Relaxed surfaces of Ba2Nb2O7 (Cmcm)

Miller indices refer to the conventional cell with roughly a = 4.1 Å, b = 27.2 Å, c = 5.9 Å. A slab's termination, or an adsorbate's site, needn't be the most stable one. Unless it was free, the lattice is the bulk crystal's, which may come from another functional.

A (010) slab (4 Ba, 4 Nb and 14 O atoms), relaxed in r2SCAN with the first 8 atoms held:
22
Lattice="4.055 0 0 0 5.8945 0 0 0 27.1189" pbc="T T F"
Nb 0 1.474 12.009
Ba 2.028 4.421 12.127
O 2.028 1.474 12.187
O 0 0 13.559
O 0 2.947 13.559
O 2.028 4.421 14.932
Ba 2.028 1.474 14.992
Nb 0 4.421 15.11
O 0 2.991 7.929
O 0 5.85 7.929
Ba 2.028 1.474 8.647
Nb 0 4.421 9.019
O 2.028 4.421 9.388
O 0 0.047 10.771
O 0 2.9 10.771
O 0 2.994 16.348
O 0 5.847 16.348
O 2.028 1.474 17.731
Nb 0 1.474 18.1
Ba 2.028 4.421 18.472
O 0 0.044 19.19
O 0 2.903 19.19
